Relaxed structures: P6/mmm LaZn5(10-10) on Fm-3m Cu(100)

4 cells of LaZn5(10-10) on 15 of Cu(100), with [1-210] along [01-3]; the film is strained by +4.3% and +1.2% in the plane and −2.4% along its normal. The learned potential PET-MAD placed the film on the substrate, for up to three pairs of terminations. DFT then relaxed up to 6 Å on each side of the interface, with the rest of the substrate held and the rest of the film rigid, and the same atoms of each slab alone.

The interface (105 Cu, 12 La and 60 Zn atoms), relaxed in r2SCAN+rVV10:
177
Lattice="2.5239 5.0479 0 -15.1436 7.5718 0 0 0 38.4" pbc="T T F"
Cu -2.524 2.523 7.242
Cu 0 2.523 7.242
Cu -7.572 5.047 7.242
Cu -5.048 5.047 7.242
Cu -2.524 5.047 7.242
Cu 0 5.047 7.242
Cu 2.524 5.047 7.242
Cu -12.62 7.571 7.242
Cu -10.096 7.571 7.242
Cu -7.572 7.571 7.242
Cu -5.048 7.571 7.242
Cu -2.524 7.571 7.242
Cu -12.62 10.095 7.242
Cu -10.096 10.095 7.242
Cu -7.572 10.095 7.242
Cu -1.263 1.261 8.96
Cu -6.311 3.784 8.96
Cu -3.787 3.785 8.96
Cu -1.263 3.784 8.96
Cu 1.261 3.784 8.96
Cu -11.358 6.308 8.96
Cu -8.834 6.308 8.96
Cu -6.31 6.308 8.96
Cu -3.787 6.308 8.96
Cu -1.263 6.308 8.96
Cu -13.882 8.832 8.96
Cu -11.358 8.832 8.96
Cu -8.834 8.832 8.96
Cu -6.311 8.832 8.96
Cu -11.358 11.356 8.96
Cu 0.001 0.001 10.738
Cu -5.047 2.525 10.738
Cu -2.523 2.525 10.738
Cu 0.001 2.525 10.738
Cu -10.095 5.049 10.738
Cu -7.571 5.049 10.738
Cu -5.047 5.049 10.738
Cu -2.523 5.049 10.738
Cu 0.001 5.049 10.738
Cu -12.619 7.573 10.738
Cu -10.095 7.573 10.738
Cu -7.571 7.573 10.738
Cu -5.047 7.573 10.738
Cu -12.619 10.097 10.738
Cu -10.095 10.097 10.738
Cu -1.262 1.262 12.492
Cu -6.31 3.786 12.492
Cu -3.786 3.786 12.492
Cu -1.262 3.786 12.492
Cu 1.262 3.786 12.492
Cu -11.358 6.31 12.492
Cu -8.834 6.31 12.492
Cu -6.31 6.31 12.492
Cu -3.786 6.31 12.492
Cu -1.262 6.31 12.492
Cu -13.882 8.834 12.492
Cu -11.358 8.834 12.492
Cu -8.834 8.834 12.492
Cu -6.31 8.834 12.492
Cu -11.358 11.358 12.492
Cu 0 2.523 14.248
Cu 0.003 0.005 14.262
Cu -2.539 2.514 14.255
Cu -7.574 5.03 14.262
Cu -5.039 5.005 14.264
Cu -2.526 5.028 14.271
Cu -0.003 5.042 14.262
Cu -10.108 5.061 14.266
Cu -2.527 7.538 14.277
Cu -12.617 7.591 14.271
Cu -10.105 7.615 14.264
Cu -7.569 7.59 14.262
Cu -5.035 7.559 14.266
Cu -12.605 10.105 14.255
Cu -10.092 10.129 14.277
Cu -1.278 1.287 15.999
Cu -1.27 3.755 16.024
Cu 1.278 3.759 15.999
Cu -3.79 6.231 16.047
Cu -6.293 6.266 15.972
Cu -11.354 6.388 16.047
Cu -8.85 6.355 15.972
Cu -6.309 8.834 16.024
Cu -13.873 8.864 16.025
Cu -6.295 3.734 16.064
Cu -3.782 3.713 16.064
Cu -1.264 6.269 16.067
Cu -11.361 8.906 16.064
Cu -8.849 8.886 16.063
Cu -11.355 11.397 16.067
Cu -0.056 0.081 17.717
Cu 0.056 4.964 17.719
Cu -7.546 5.099 17.711
Cu -7.596 7.525 17.708
Cu -2.53 4.901 17.847
Cu -10.005 5.189 17.757
Cu -5.139 7.429 17.759
Cu -2.55 7.449 17.822
Cu -12.612 7.717 17.848
Cu -10.069 10.217 17.822
Cu -2.463 2.469 17.91
Cu -0.001 2.523 17.852
Cu -5.016 4.961 17.891
Cu -10.127 7.657 17.893
Cu -12.681 10.149 17.912
Zn -6.598 3.679 19.418
Zn -8.543 8.94 19.419
Zn -1.081 6.055 19.467
Zn -11.54 11.612 19.467
Zn -3.608 6.147 19.766
Zn -11.538 6.471 19.769
Zn -0.855 1.205 19.87
Zn 0.859 3.837 19.87
Zn -4.188 3.431 19.962
Zn -8.593 5.105 19.989
Zn -6.555 7.5 19.988
Zn -10.953 9.186 19.962
Zn -1.723 3.631 20.259
Zn -13.416 8.984 20.269
Zn -5.641 5.369 20.979
Zn -9.498 7.243 20.974
Zn 0.001 2.522 22.096
Zn -11.528 8.12 22.25
Zn -3.61 4.493 22.25
La -0.557 6.08 22.345
Zn -7.572 6.305 22.293
La -12.059 11.58 22.346
La -4.412 7.911 22.374
La -8.207 9.749 22.375
Zn -1.808 3.522 23.767
Zn -5.652 5.356 23.771
Zn -9.49 7.256 23.771
Zn -13.333 9.09 23.766
Zn -0.629 1.256 24.59
Zn -4.415 3.149 24.59
Zn 0.631 3.783 24.592
Zn -8.201 5.042 24.59
Zn -3.154 5.676 24.592
Zn -11.987 6.935 24.59
Zn -6.94 7.569 24.592
Zn -10.726 9.462 24.592
Zn -0.631 5.988 25.4
Zn -4.417 7.881 25.4
Zn -8.203 9.774 25.4
Zn -11.989 11.667 25.4
Zn 1.262 5.043 26.827
Zn -2.524 6.935 26.827
Zn -6.31 8.828 26.827
Zn -10.096 10.721 26.827
La -1.892 3.466 26.857
La -5.678 5.359 26.857
La -9.464 7.252 26.857
La -13.25 9.145 26.857
Zn -0.633 5.989 28.254
Zn -4.418 7.882 28.254
Zn -8.204 9.775 28.254
Zn -11.99 11.668 28.254
Zn -0.664 1.194 29.13
Zn -4.45 3.087 29.13
Zn 0.658 3.837 29.125
Zn -8.236 4.98 29.13
Zn -3.128 5.731 29.125
Zn -12.022 6.873 29.13
Zn -6.914 7.623 29.125
Zn -10.7 9.516 29.125
Zn -1.899 3.458 29.922
Zn -5.685 5.351 29.922
Zn -9.471 7.244 29.922
Zn -13.257 9.137 29.922
Zn -0.004 2.516 31.27
Zn -3.79 4.409 31.27
La -0.639 5.98 31.293
Zn -7.576 6.302 31.27
La -4.425 7.873 31.293
Zn -11.361 8.195 31.27
La -8.21 9.766 31.293
La -11.996 11.659 31.293

The strained slab of P6/mmm LaZn5(10-10) alone (12 La and 60 Zn atoms), relaxed in r2SCAN+rVV10:
72
Lattice="2.5239 5.0479 0 -15.1436 7.5718 0 0 0 25.6" pbc="T T F"
Zn -0.629 5.99 6.847
Zn -4.414 7.885 6.847
Zn -8.201 9.776 6.847
Zn -11.986 11.671 6.847
Zn -0.651 1.215 7.553
Zn -4.436 3.108 7.552
Zn 0.657 3.829 7.553
Zn -8.222 5.002 7.552
Zn -3.13 5.721 7.552
Zn -12.008 6.894 7.552
Zn -6.915 7.614 7.552
Zn -10.702 9.508 7.552
Zn -1.889 3.469 7.825
Zn -5.676 5.361 7.823
Zn -9.462 7.255 7.823
Zn -13.248 9.147 7.826
Zn 0.004 2.523 9.716
Zn -3.782 4.416 9.715
Zn -7.568 6.309 9.715
Zn -11.354 8.201 9.715
La -0.627 5.994 9.796
La -4.413 7.886 9.796
La -8.199 9.779 9.796
La -11.985 11.672 9.796
Zn -1.889 3.469 11.2
Zn -5.675 5.362 11.201
Zn -9.461 7.255 11.201
Zn -13.247 9.148 11.2
Zn -0.626 1.26 12.031
Zn -4.412 3.153 12.031
Zn 0.635 3.787 12.033
Zn -8.197 5.046 12.031
Zn -3.151 5.68 12.033
Zn -11.983 6.939 12.031
Zn -6.937 7.573 12.033
Zn -10.723 9.466 12.033
Zn -0.628 5.992 12.84
Zn -4.414 7.885 12.84
Zn -8.2 9.778 12.84
Zn -11.986 11.671 12.84
La -1.889 3.47 14.297
Zn 1.265 5.046 14.268
La -5.675 5.363 14.297
Zn -2.52 6.939 14.268
La -9.46 7.256 14.297
Zn -6.306 8.832 14.268
La -13.246 9.149 14.297
Zn -10.092 10.725 14.268
Zn -0.629 5.993 15.694
Zn -4.415 7.886 15.694
Zn -8.201 9.779 15.694
Zn -11.987 11.672 15.694
Zn -0.66 1.198 16.57
Zn -4.446 3.091 16.57
Zn 0.661 3.841 16.566
Zn -8.232 4.984 16.57
Zn -3.125 5.734 16.566
Zn -12.018 6.877 16.57
Zn -6.91 7.627 16.566
Zn -10.696 9.52 16.566
Zn -1.896 3.462 17.363
Zn -5.682 5.355 17.363
Zn -9.467 7.248 17.363
Zn -13.253 9.141 17.363
Zn 0 2.52 18.711
Zn -3.786 4.413 18.711
La -0.635 5.984 18.733
Zn -7.572 6.306 18.711
La -4.421 7.877 18.733
Zn -11.358 8.199 18.711
La -8.207 9.77 18.733
La -11.993 11.663 18.733

The interface (105 Cu, 12 La and 60 Zn atoms), relaxed in r2SCAN+rVV10:
177
Lattice="2.5239 5.0479 0 -15.1436 7.5718 0 0 0 38.4" pbc="T T F"
Cu -2.524 2.523 7.039
Cu 0 2.523 7.039
Cu -7.572 5.047 7.039
Cu -5.048 5.047 7.039
Cu -2.524 5.047 7.039
Cu 0 5.047 7.039
Cu 2.524 5.047 7.039
Cu -12.62 7.571 7.039
Cu -10.096 7.571 7.039
Cu -7.572 7.571 7.039
Cu -5.048 7.571 7.039
Cu -2.524 7.571 7.039
Cu -12.62 10.095 7.039
Cu -10.096 10.095 7.039
Cu -7.572 10.095 7.039
Cu -1.263 1.261 8.757
Cu -6.311 3.784 8.757
Cu -3.787 3.785 8.757
Cu -1.263 3.784 8.757
Cu 1.261 3.784 8.757
Cu -11.358 6.308 8.757
Cu -8.834 6.308 8.757
Cu -6.31 6.308 8.757
Cu -3.787 6.308 8.757
Cu -1.263 6.308 8.757
Cu -13.882 8.832 8.757
Cu -11.358 8.832 8.757
Cu -8.834 8.832 8.757
Cu -6.311 8.832 8.757
Cu -11.358 11.356 8.757
Cu 0.001 0.001 10.535
Cu -5.047 2.525 10.535
Cu -2.523 2.525 10.535
Cu 0.001 2.525 10.535
Cu -10.095 5.049 10.535
Cu -7.571 5.049 10.535
Cu -5.047 5.049 10.535
Cu -2.523 5.049 10.535
Cu 0.001 5.049 10.535
Cu -12.619 7.573 10.535
Cu -10.095 7.573 10.535
Cu -7.571 7.573 10.535
Cu -5.047 7.573 10.535
Cu -12.619 10.097 10.535
Cu -10.095 10.097 10.535
Cu -1.262 1.262 12.289
Cu -6.31 3.786 12.289
Cu -3.786 3.786 12.289
Cu -1.262 3.786 12.289
Cu 1.262 3.786 12.289
Cu -11.358 6.31 12.289
Cu -8.834 6.31 12.289
Cu -6.31 6.31 12.289
Cu -3.786 6.31 12.289
Cu -1.262 6.31 12.289
Cu -13.882 8.834 12.289
Cu -11.358 8.834 12.289
Cu -8.834 8.834 12.289
Cu -6.31 8.834 12.289
Cu -11.358 11.358 12.289
Cu 0 2.514 14.05
Cu -2.523 2.51 14.065
Cu -0.004 5.043 14.055
Cu -10.096 5.059 14.061
Cu -7.571 5.059 14.054
Cu -5.051 5.064 14.068
Cu -2.525 5.051 14.062
Cu -12.614 7.568 14.065
Cu -10.1 7.576 14.066
Cu -7.58 7.59 14.055
Cu -5.045 7.578 14.058
Cu -2.525 7.572 14.062
Cu -12.617 10.085 14.059
Cu -10.095 10.096 14.074
Cu -12.611 12.602 14.052
Cu -1.247 1.227 15.81
Cu -6.329 3.81 15.836
Cu -3.786 3.787 15.78
Cu -1.243 3.763 15.829
Cu 1.267 3.776 15.798
Cu -11.365 6.311 15.842
Cu -8.813 6.337 15.822
Cu -6.324 6.348 15.819
Cu -1.274 6.268 15.844
Cu -3.774 6.356 15.848
Cu -13.902 8.811 15.816
Cu -11.35 8.835 15.841
Cu -6.314 8.845 15.804
Cu -11.36 11.35 15.848
Cu -8.831 8.845 15.851
Cu -2.472 2.468 17.51
Cu -10.03 5.103 17.52
Cu -5.093 5.105 17.514
Cu -12.686 10.045 17.517
Cu -4.98 2.651 17.597
Cu -2.585 4.922 17.594
Cu 0.056 4.923 17.616
Cu -12.614 7.561 17.604
Cu -10.104 7.59 17.606
Cu -5.103 7.698 17.63
Cu -0.034 0.081 17.651
Cu 0.013 2.508 17.667
Cu -7.584 5.069 17.671
Cu -7.54 7.5 17.663
Cu -10.1 10.101 17.711
Zn -1.167 6.185 19.14
Zn -3.865 6.429 19.144
Zn -8.61 8.914 19.218
Zn -11.598 11.296 19.214
Zn 1.272 4.721 19.95
Zn -6.326 7.927 19.955
La -1.731 3.188 20.314
La -5.859 4.412 20.311
La -9.561 6.335 20.327
La -13.136 8.818 20.328
Zn -10.084 10.134 20.665
Zn -2.507 6.36 21.053
Zn -0.337 5.589 21.845
Zn -4.707 7.049 21.842
Zn -8.238 8.901 21.863
Zn -11.958 11.319 21.862
Zn -0.502 0.843 22.534
Zn -7.061 6.77 22.53
Zn 0.699 3.293 22.563
Zn -8.263 4.315 22.573
Zn -11.929 6.374 22.715
Zn -10.768 8.833 22.718
Zn -3.18 4.973 22.846
Zn -4.362 2.67 22.853
Zn -1.817 2.841 23.491
Zn -5.729 4.795 23.49
Zn -9.437 6.645 23.484
Zn -13.261 8.563 23.484
Zn 0.012 1.926 24.981
Zn -3.774 3.819 24.981
La -0.621 5.396 24.981
Zn -7.56 5.712 24.981
La -4.407 7.289 24.981
Zn -11.346 7.604 24.981
La -8.193 9.182 24.981
La -11.979 11.075 24.981
Zn -1.883 2.872 26.46
Zn -5.669 4.765 26.46
Zn -9.455 6.658 26.46
Zn -13.241 8.551 26.46
Zn -0.614 0.679 27.238
Zn -4.399 2.572 27.238
Zn 0.631 3.17 27.235
Zn -8.185 4.465 27.238
Zn -3.155 5.063 27.235
Zn -11.971 6.358 27.238
Zn -6.941 6.956 27.235
Zn -10.727 8.849 27.235
Zn -0.627 5.39 28.029
Zn -4.413 7.283 28.029
Zn -8.199 9.176 28.029
Zn -11.985 11.069 28.029
Zn 1.268 4.447 29.43
Zn -2.518 6.34 29.43
Zn -6.304 8.233 29.43
Zn -10.09 10.126 29.43
La -1.886 2.868 29.572
La -5.672 4.761 29.572
La -9.458 6.654 29.572
La -13.244 8.547 29.572
Zn -0.625 5.393 31.114
Zn -4.411 7.286 31.114
Zn -8.197 9.179 31.114
Zn -11.983 11.072 31.114
Zn -0.58 0.752 31.506
Zn -4.366 2.645 31.506
Zn 0.596 3.091 31.505
Zn -8.152 4.538 31.506
Zn -3.19 4.984 31.505
Zn -11.938 6.431 31.506
Zn -6.976 6.877 31.505
Zn -10.762 8.77 31.505

The strained slab of P6/mmm LaZn5(10-10) alone (12 La and 60 Zn atoms), relaxed in r2SCAN+rVV10:
72
Lattice="2.5239 5.0479 0 -15.1436 7.5718 0 0 0 25.6" pbc="T T F"
Zn -0.617 5.405 6.559
Zn -4.406 7.288 6.557
Zn -8.19 9.183 6.559
Zn -11.972 11.086 6.559
Zn 1.276 4.458 7.861
Zn -2.508 6.354 7.862
Zn -6.292 8.249 7.861
Zn -10.08 10.139 7.862
La -1.881 2.879 7.958
La -5.67 4.769 7.957
La -9.455 6.663 7.958
La -13.238 8.559 7.958
Zn -0.618 5.403 9.4
Zn -4.405 7.293 9.4
Zn -8.19 9.187 9.4
Zn -11.976 11.083 9.4
Zn -0.605 0.698 10.098
Zn -4.391 2.592 10.101
Zn 0.634 3.175 10.1
Zn -8.176 4.484 10.103
Zn -3.152 5.067 10.097
Zn -11.962 6.377 10.1
Zn -6.939 6.961 10.095
Zn -10.725 8.854 10.099
Zn -1.876 2.887 11.008
Zn -5.661 4.781 11.008
Zn -9.447 6.673 11.009
Zn -13.234 8.565 11.009
Zn 0.018 1.941 12.459
Zn -3.768 3.834 12.459
La -0.615 5.411 12.459
Zn -7.554 5.727 12.459
La -4.401 7.304 12.459
Zn -11.339 7.62 12.459
La -8.187 9.197 12.459
La -11.972 11.09 12.459
Zn -1.877 2.888 13.938
Zn -5.663 4.781 13.938
Zn -9.449 6.673 13.938
Zn -13.235 8.566 13.938
Zn -0.607 0.695 14.716
Zn -4.393 2.588 14.716
Zn 0.637 3.186 14.713
Zn -8.179 4.481 14.716
Zn -3.149 5.079 14.713
Zn -11.965 6.374 14.716
Zn -6.934 6.972 14.713
Zn -10.72 8.865 14.713
Zn -0.621 5.405 15.508
Zn -4.407 7.298 15.508
Zn -8.192 9.191 15.508
Zn -11.978 11.084 15.508
Zn 1.274 4.463 16.908
Zn -2.512 6.356 16.908
Zn -6.298 8.249 16.908
Zn -10.083 10.142 16.908
La -1.88 2.883 17.05
La -5.665 4.776 17.05
La -9.451 6.669 17.05
La -13.237 8.562 17.05
Zn -0.619 5.409 18.592
Zn -4.405 7.302 18.592
Zn -8.191 9.195 18.592
Zn -11.977 11.088 18.592
Zn -0.574 0.767 18.984
Zn -4.359 2.66 18.984
Zn 0.602 3.107 18.983
Zn -8.145 4.553 18.984
Zn -3.184 4.999 18.983
Zn -11.931 6.446 18.984
Zn -6.97 6.892 18.983
Zn -10.755 8.785 18.983

The interface (105 Cu, 12 La and 60 Zn atoms), relaxed in r2SCAN+rVV10:
177
Lattice="2.5239 5.0479 0 -15.1436 7.5718 0 0 0 38.4" pbc="T T F"
Cu -2.524 2.523 6.853
Cu 0 2.523 6.853
Cu -7.572 5.047 6.853
Cu -5.048 5.047 6.853
Cu -2.524 5.047 6.853
Cu 0 5.047 6.853
Cu 2.524 5.047 6.853
Cu -12.62 7.571 6.853
Cu -10.096 7.571 6.853
Cu -7.572 7.571 6.853
Cu -5.048 7.571 6.853
Cu -2.524 7.571 6.853
Cu -12.62 10.095 6.853
Cu -10.096 10.095 6.853
Cu -7.572 10.095 6.853
Cu -1.263 1.261 8.571
Cu -6.311 3.784 8.571
Cu -3.787 3.785 8.571
Cu -1.263 3.784 8.571
Cu 1.261 3.784 8.571
Cu -11.358 6.308 8.571
Cu -8.834 6.308 8.571
Cu -6.31 6.308 8.571
Cu -3.787 6.308 8.571
Cu -1.263 6.308 8.571
Cu -13.882 8.832 8.571
Cu -11.358 8.832 8.571
Cu -8.834 8.832 8.571
Cu -6.311 8.832 8.571
Cu -11.358 11.356 8.571
Cu 0.001 0.001 10.349
Cu -5.047 2.525 10.349
Cu -2.523 2.525 10.349
Cu 0.001 2.525 10.349
Cu -10.095 5.049 10.349
Cu -7.571 5.049 10.349
Cu -5.047 5.049 10.349
Cu -2.523 5.049 10.349
Cu 0.001 5.049 10.349
Cu -12.619 7.573 10.349
Cu -10.095 7.573 10.349
Cu -7.571 7.573 10.349
Cu -5.047 7.573 10.349
Cu -12.619 10.097 10.349
Cu -10.095 10.097 10.349
Cu -1.262 1.262 12.103
Cu -6.31 3.786 12.103
Cu -3.786 3.786 12.103
Cu -1.262 3.786 12.103
Cu 1.262 3.786 12.103
Cu -11.358 6.31 12.103
Cu -8.834 6.31 12.103
Cu -6.31 6.31 12.103
Cu -3.786 6.31 12.103
Cu -1.262 6.31 12.103
Cu -13.882 8.834 12.103
Cu -11.358 8.834 12.103
Cu -8.834 8.834 12.103
Cu -6.31 8.834 12.103
Cu -11.358 11.358 12.103
Cu 0.004 0.007 13.873
Cu -2.543 2.532 13.88
Cu -0.017 2.542 13.856
Cu -5.042 5.01 13.879
Cu -2.521 5.033 13.879
Cu -10.103 5.062 13.898
Cu -7.591 5.05 13.878
Cu -0.015 5.07 13.871
Cu -5.035 7.547 13.86
Cu -2.516 7.545 13.893
Cu -12.608 7.566 13.875
Cu -10.106 7.582 13.882
Cu -7.588 7.585 13.877
Cu -12.602 10.098 13.862
Cu -10.075 10.094 13.882
Cu -1.282 1.307 15.593
Cu -6.324 3.741 15.611
Cu 1.209 3.784 15.598
Cu -3.771 6.209 15.649
Cu -6.29 6.301 15.595
Cu -8.874 6.379 15.647
Cu -6.318 8.788 15.624
Cu -13.839 8.893 15.6
Cu -11.326 11.341 15.599
Cu -3.763 3.749 15.71
Cu -1.274 3.829 15.669
Cu -11.358 6.346 15.748
Cu -1.271 6.281 15.725
Cu -11.353 8.81 15.663
Cu -8.853 8.862 15.691
Cu 0.009 0.025 17.098
Cu -7.597 5.083 17.204
Cu -2.603 7.528 17.343
Cu -2.397 2.505 17.404
Cu -5.13 4.935 17.443
Cu -5.026 7.428 17.397
Cu -7.501 7.574 17.446
Cu -10.216 10.114 17.407
Cu -7.535 10.072 17.39
Cu -12.666 10.196 17.428
Cu 0.039 2.526 17.458
Cu 0.024 5.054 17.488
Cu -12.656 7.661 17.493
Cu -10.027 7.635 17.609
Cu -2.574 4.988 17.694
Zn -0.844 3.751 19.462
Zn -4.373 5.868 19.532
Zn -11.959 9.181 19.504
La -0.103 0.22 19.71
La -7.65 4.109 19.744
Zn -8.375 7.506 19.674
La -3.86 2.197 19.782
La -11.437 5.878 19.792
Zn 1.166 2.748 21.054
Zn -2.612 4.726 21.106
Zn -6.372 6.616 21.136
Zn -10.202 8.414 21.197
Zn -1.345 2.498 21.883
Zn -5.116 4.423 21.928
Zn -0.091 4.965 21.89
Zn -3.865 6.917 21.917
Zn -12.722 8.13 21.899
Zn -11.47 10.62 21.899
Zn -8.905 6.245 21.963
Zn -7.669 8.766 21.966
Zn -0.096 0.256 22.763
Zn -3.867 2.153 22.813
Zn -7.656 4.041 22.812
Zn -11.455 5.945 22.839
Zn -1.966 1.216 24.231
La 1.172 2.779 24.209
Zn -5.765 3.102 24.246
La -2.609 4.679 24.213
Zn -13.366 6.869 24.24
Zn -9.547 4.992 24.258
La -6.394 6.565 24.251
La -10.184 8.463 24.251
Zn -0.089 0.258 25.72
Zn -3.875 2.151 25.72
Zn -7.661 4.044 25.72
Zn -11.447 5.937 25.72
Zn -1.351 2.468 26.527
Zn -5.136 4.361 26.527
Zn -0.087 4.989 26.525
Zn -8.922 6.254 26.527
Zn -3.873 6.882 26.525
Zn -12.708 8.147 26.527
Zn -7.659 8.775 26.525
Zn -11.445 10.668 26.525
Zn 1.172 2.779 27.306
Zn -2.614 4.671 27.306
Zn -6.4 6.564 27.306
Zn -10.186 8.457 27.306
La -0.089 0.257 28.749
La -3.874 2.15 28.749
La -7.66 4.043 28.749
La -11.446 5.936 28.749
Zn -0.719 3.727 28.795
Zn -4.505 5.62 28.795
Zn -8.291 7.513 28.795
Zn -12.077 9.406 28.795
Zn 1.169 2.78 30.5
Zn -2.617 4.673 30.5
Zn -6.403 6.566 30.5
Zn -10.189 8.459 30.5
Zn -1.4 2.376 30.885
Zn -5.186 4.269 30.885
Zn -0.049 5.078 30.885
Zn -8.972 6.162 30.885
Zn -3.835 6.971 30.885
Zn -12.758 8.055 30.885
Zn -7.621 8.864 30.885
Zn -11.406 10.757 30.885
Zn -0.095 0.258 31.691
Zn -3.881 2.151 31.691
Zn -7.667 4.044 31.691
Zn -11.453 5.937 31.691

The strained slab of P6/mmm LaZn5(10-10) alone (12 La and 60 Zn atoms), relaxed in r2SCAN+rVV10:
72
Lattice="2.5239 5.0479 0 -15.1436 7.5718 0 0 0 25.6" pbc="T T F"
Zn -0.736 3.71 6.813
Zn -4.521 5.605 6.813
Zn -8.308 7.497 6.814
Zn -12.096 9.386 6.813
La -0.138 0.173 6.858
La -3.925 2.063 6.857
La -7.715 3.951 6.856
La -11.5 5.847 6.857
Zn 1.122 2.696 8.158
Zn -2.664 4.586 8.157
Zn -6.453 6.473 8.156
Zn -10.238 8.369 8.158
Zn -1.398 2.386 8.991
Zn -5.184 4.276 8.989
Zn -0.091 5 9.004
Zn -8.972 6.17 8.99
Zn -3.879 6.892 9.005
Zn -12.758 8.064 8.992
Zn -7.664 8.784 9.005
Zn -11.449 10.677 9.002
Zn -0.097 0.257 9.893
Zn -3.882 2.151 9.892
Zn -7.666 4.047 9.891
Zn -11.453 5.938 9.892
Zn -1.996 1.191 11.312
La 1.167 2.783 11.258
Zn -5.783 3.083 11.311
La -2.619 4.677 11.258
Zn -9.569 4.974 11.311
La -6.404 6.572 11.258
Zn -13.354 6.867 11.312
La -10.19 8.464 11.258
Zn -0.097 0.257 12.768
Zn -3.882 2.15 12.768
Zn -7.668 4.043 12.768
Zn -11.454 5.936 12.768
Zn -1.358 2.467 13.576
Zn -5.144 4.36 13.576
Zn -0.094 4.988 13.574
Zn -8.93 6.253 13.576
Zn -3.88 6.88 13.574
Zn -12.715 8.146 13.576
Zn -7.666 8.774 13.574
Zn -11.452 10.666 13.574
Zn 1.165 2.777 14.355
Zn -2.621 4.67 14.355
Zn -6.407 6.563 14.355
Zn -10.193 8.456 14.355
La -0.096 0.256 15.798
La -3.882 2.149 15.798
Zn -0.726 3.725 15.844
La -7.667 4.042 15.798
Zn -4.512 5.618 15.844
La -11.453 5.935 15.798
Zn -8.298 7.511 15.844
Zn -12.084 9.404 15.844
Zn 1.162 2.779 17.549
Zn -2.624 4.672 17.549
Zn -6.41 6.565 17.549
Zn -10.196 8.458 17.549
Zn -1.407 2.375 17.933
Zn -5.193 4.268 17.933
Zn -0.056 5.077 17.934
Zn -8.979 6.161 17.933
Zn -3.842 6.97 17.934
Zn -12.765 8.053 17.933
Zn -7.628 8.863 17.934
Zn -11.414 10.756 17.934
Zn -0.102 0.257 18.739
Zn -3.888 2.15 18.739
Zn -7.674 4.043 18.739
Zn -11.46 5.936 18.739
